Relaxed surfaces of ONaK (P4/nmm)

Miller indices refer to the conventional cell with roughly a = 3.9 Å, c = 6.1 Å. A slab's termination, or an adsorbate's site, needn't be the most stable one. Unless it was free, the lattice is the bulk crystal's, which may come from another functional.

A (001) slab (6 K, 6 Na and 6 O atoms), relaxed in r2SCAN+rVV10:
18
Lattice="3.8596 0 0 0 3.8596 0 0 0 32.1527" pbc="T T F"
K 2.895 2.895 7.485
O 0.965 0.965 8.506
Na 2.895 0.965 9.81
Na 0.965 2.895 9.81
O 2.895 2.895 11.125
K 0.965 0.965 12.097
K 2.895 2.895 13.791
O 0.965 0.965 14.765
Na 2.895 0.965 16.076
Na 0.965 2.895 16.076
O 2.895 2.895 17.388
K 0.965 0.965 18.362
K 2.895 2.895 20.056
O 0.965 0.965 21.028
Na 2.895 0.965 22.343
Na 0.965 2.895 22.343
O 2.895 2.895 23.646
K 0.965 0.965 24.667

A (102) slab (10 K, 10 Na and 10 O atoms), relaxed in r2SCAN+rVV10:
30
Lattice="3.8596 0 0 0 9.8273 0 0 0 26.3087" pbc="T T F"
K 0.965 5.982 6.577
Na 2.895 9.273 7.549
O 2.895 7.014 7.733
K 2.895 2.233 8.332
O 0.965 0.297 8.504
Na 0.965 7.783 8.839
Na 2.895 5.882 9.763
O 2.895 3.644 10.377
K 0.965 1.616 10.811
K 2.895 8.812 10.787
O 0.965 6.897 11.001
Na 0.965 4.543 11.138
Na 2.895 3.012 12.562
O 2.895 0.643 12.81
K 2.895 5.897 12.91
K 0.965 8.427 13.399
O 0.965 3.853 13.499
Na 0.965 1.484 13.747
Na 2.895 9.78 15.171
O 2.895 7.426 15.308
K 2.895 2.88 15.498
K 0.965 5.512 15.522
O 0.965 0.852 15.931
Na 0.965 8.442 16.546
Na 2.895 6.54 17.47
O 2.895 4.199 17.805
K 0.965 2.263 17.977
O 0.965 7.309 18.575
Na 0.965 5.05 18.759
K 2.895 8.342 19.732

A (101) slab (10 K, 10 Na and 10 O atoms), relaxed in r2SCAN+rVV10:
30
Lattice="3.8596 0 0 0 7.2031 0 0 0 31.1101" pbc="T T F"
K 2.895 0.29 7.658
Na 2.895 4.479 7.921
O 0.965 5.7 8.552
O 2.895 2.425 9.072
Na 0.965 3.499 9.501
K 0.965 0.651 10.179
K 2.895 5.375 10.881
Na 2.895 2.542 11.368
O 0.965 3.636 12.005
O 2.895 0.402 12.358
Na 0.965 1.52 13.025
K 0.965 5.814 13.468
K 2.895 3.389 14.27
Na 2.895 0.471 14.724
O 0.965 1.571 15.377
O 2.895 5.562 15.733
Na 0.965 6.662 16.386
K 0.965 3.744 16.84
K 2.895 1.319 17.642
Na 2.895 5.613 18.085
O 0.965 6.731 18.752
O 2.895 3.497 19.105
Na 0.965 4.591 19.742
K 0.965 1.758 20.23
K 2.895 6.482 20.931
Na 2.895 3.634 21.609
O 0.965 4.708 22.038
O 2.895 1.432 22.558
Na 0.965 2.654 23.189
K 0.965 6.843 23.452

A (100) slab (8 K, 8 Na and 8 O atoms), relaxed in r2SCAN+rVV10:
24
Lattice="3.8596 0 0 0 6.0818 0 0 0 29.0687" pbc="T T F"
Na 0.965 0.95 7.03
O 2.895 1.58 7.745
K 2.895 4.109 7.757
Na 2.895 0.125 9.504
O 0.965 4.888 9.527
K 0.965 2.273 9.671
Na 0.965 0.033 11.532
O 2.895 1.303 11.588
K 2.895 3.929 11.573
Na 2.895 0.019 13.548
K 0.965 2.224 13.542
O 0.965 4.832 13.515
K 2.895 3.858 15.527
Na 0.965 6.063 15.521
O 2.895 1.249 15.554
K 0.965 2.153 17.496
O 0.965 4.779 17.48
Na 2.895 6.048 17.537
K 2.895 3.809 19.398
O 2.895 1.194 19.541
Na 0.965 5.956 19.565
K 0.965 1.972 21.311
O 0.965 4.501 21.323
Na 2.895 5.132 22.039

A (001) slab (8 K, 8 Na and 8 O atoms), relaxed in r2SCAN+rVV10 with the first 8 atoms held:
24
Lattice="3.8596 0 0 0 3.8596 0 0 0 38.2345" pbc="T T F"
Na 2.895 0.965 16.076
Na 0.965 2.895 16.076
O 2.895 2.895 17.351
K 0.965 0.965 18.291
K 2.895 2.895 19.944
O 0.965 0.965 20.883
Na 2.895 0.965 22.158
Na 0.965 2.895 22.158
K 2.895 2.895 7.485
O 0.965 0.965 8.506
Na 2.895 0.965 9.81
Na 0.965 2.895 9.81
O 2.895 2.895 11.125
K 0.965 0.965 12.099
K 2.895 2.895 13.795
O 0.965 0.965 14.769
O 2.895 2.895 23.466
K 0.965 0.965 24.44
K 2.895 2.895 26.135
O 0.965 0.965 27.11
Na 2.895 0.965 28.425
Na 0.965 2.895 28.425
O 2.895 2.895 29.728
K 0.965 0.965 30.75
